Relaxed point defects in AlSb (P63mc)

Each is one defect in a periodic cell, named by the atoms that it adds and removes. Nearby atoms may have rearranged, and its site needn't be the most stable one. Unless it was free, the lattice is the bulk crystal's, which may come from another functional.

One interstitial H atom (Al24HSb24, charge +1), loosely relaxed in r2SCAN:
49
Lattice="8.7077 0 -7.1767 -4.3539 7.5411 -7.1767 4.3539 7.5411 7.1767" pbc="T T T"
H 5.668 9.655 -11.398
Al 4.373 5.04 -10.756
Al 2.13 8.747 -10.725
Sb 4.335 5.031 -8.085
Sb 2.152 8.789 -8.068
Sb 6.513 8.82 -8.055
Al 2.158 6.272 -7.177
Al 6.501 6.291 -7.187
Al 4.313 10.08 -7.203
Sb 8.398 2.747 -4.636
Sb 4.382 2.552 -4.506
Sb -2.163 6.265 -4.533
Sb 2.207 6.306 -4.503
Sb 6.512 6.364 -4.51
Sb 0.117 10.113 -4.516
Sb 4.396 10.101 -4.521
Sb 8.747 10.083 -4.508
Sb 6.561 13.827 -4.517
Al 2.205 1.296 -3.585
Al 0.036 5.045 -3.619
Al 4.379 5.059 -3.583
Al 8.702 5.195 -3.568
Al 2.263 8.812 -3.591
Al 6.566 8.862 -3.593
Al 4.375 12.602 -3.598
Al -1.812 8.648 -3.482
Sb 2.153 1.275 -0.893
Sb 4.343 5.038 -0.908
Sb -0.026 5.078 -0.947
Sb 8.68 5.053 -0.906
Sb 2.167 8.806 -0.915
Sb 6.504 8.815 -0.917
Sb 10.831 8.79 -0.947
Sb -0.018 12.578 -0.914
Sb 4.338 12.577 -0.919
Al -0.066 2.546 -0.147
Al 4.335 2.526 -0.017
Al 2.162 6.289 -0.024
Al 6.503 6.309 0.002
Al 10.871 6.289 -0.018
Al 0.001 10.069 -0.005
Al 4.334 10.066 -0.01
Al 8.677 10.057 -0.015
Al 2.161 13.831 -0.036
Sb 2.209 6.306 2.654
Sb 6.558 6.331 2.682
Sb 4.387 10.079 2.668
Al 4.388 5.078 3.594
Al 2.209 8.819 3.556

One interstitial H atom (Al24HSb24, charge -1), loosely relaxed in r2SCAN:
49
Lattice="8.7077 0 -7.1767 -4.3539 7.5411 -7.1767 4.3539 7.5411 7.1767" pbc="T T T"
H 4.712 7.744 -13.655
Al 4.401 5.081 -10.73
Al 2.255 8.809 -10.735
Sb 4.317 5.065 -8.051
Sb 2.221 8.758 -8.049
Sb 6.587 8.794 -8.014
Al 4.397 2.541 -7.202
Al 2.057 6.223 -7.16
Al 6.578 6.241 -7.189
Al 0.104 10.11 -7.17
Al 4.38 10.022 -7.141
Al 8.804 1.935 -7.007
Al -2.656 6.662 -6.988
Sb 4.461 2.553 -4.525
Sb 2.21 6.297 -4.465
Sb 6.587 6.328 -4.496
Sb 0.057 10.087 -4.487
Sb 4.407 10.102 -4.456
Sb 8.781 10.106 -4.477
Sb 6.562 13.842 -4.487
Sb 8.788 2.539 -4.415
Sb -2.103 6.322 -4.398
Al 2.263 1.303 -3.692
Al 4.416 5.062 -3.59
Al 8.755 5.069 -3.58
Al 2.233 8.819 -3.573
Al 6.599 8.84 -3.583
Al 0.063 5.03 -3.478
Al -2.103 8.83 -3.506
Al 4.4 12.608 -3.478
Sb 2.366 1.361 -1.047
Sb 8.638 4.985 -0.904
Sb 4.348 5.073 -0.906
Sb 10.857 8.732 -0.944
Sb 2.19 8.76 -0.892
Sb 6.543 8.85 -0.898
Sb -0.079 12.56 -0.93
Sb -0.042 4.78 -0.807
Sb 4.115 12.675 -0.809
Al 2.075 6.212 -0.033
Al 10.8 6.235 -0.009
Al 6.51 6.326 -0.004
Al 0.051 10.069 0.02
Al 4.343 10.13 -0.038
Sb 2.218 6.308 2.658
Sb 6.595 6.304 2.672
Sb 4.418 10.101 2.652
Al 4.403 5.069 3.573
Al 2.257 8.82 3.559

One interstitial H atom (Al24HSb24, atomic moments summing to 0.4 μB), loosely relaxed in r2SCAN:
49
Lattice="8.7077 0 -7.1767 -4.3539 7.5411 -7.1767 4.3539 7.5411 7.1767" pbc="T T T"
H 5.588 9.507 -11.295
Al 4.404 5.06 -10.763
Sb 4.358 5.028 -8.083
Sb 2.165 8.8 -8.09
Sb 6.555 8.795 -8.066
Al 8.625 2.559 -7.284
Al 2.177 6.283 -7.189
Al 6.527 6.286 -7.165
Al 4.357 10.059 -7.227
Sb 8.205 2.842 -4.706
Sb 4.294 2.533 -4.486
Sb -2.117 6.265 -4.52
Sb 2.23 6.309 -4.511
Sb 6.519 6.394 -4.493
Sb 0.154 10.1 -4.507
Sb 4.418 10.124 -4.541
Sb 8.748 10.096 -4.509
Sb 6.574 13.854 -4.507
Al 2.146 1.283 -3.558
Al 6.444 1.257 -3.581
Al 0.056 5.041 -3.627
Al 4.396 5.049 -3.592
Al 8.692 5.171 -3.586
Al 2.296 8.823 -3.606
Al 6.559 8.89 -3.598
Al 4.388 12.617 -3.606
Al -1.857 8.7 -3.526
Sb -0.012 5.072 -0.96
Sb 10.836 8.788 -0.951
Sb 2.145 1.276 -0.868
Sb 4.352 5.031 -0.91
Sb 8.691 5.043 -0.916
Sb 2.185 8.802 -0.923
Sb 6.515 8.816 -0.919
Sb -0.01 12.576 -0.913
Sb 4.349 12.579 -0.921
Al 4.349 2.517 -0.002
Al 2.17 6.283 -0.023
Al 6.514 6.305 -0.002
Al 10.873 6.289 -0.012
Al 0.01 10.061 -0.007
Al 4.345 10.062 -0.004
Al 8.688 10.054 0.006
Al 2.17 13.829 -0.015
Sb 2.213 6.294 2.658
Sb 6.554 6.33 2.682
Sb 4.356 10.068 2.675
Al 4.397 5.057 3.588
Al 2.188 8.81 3.556
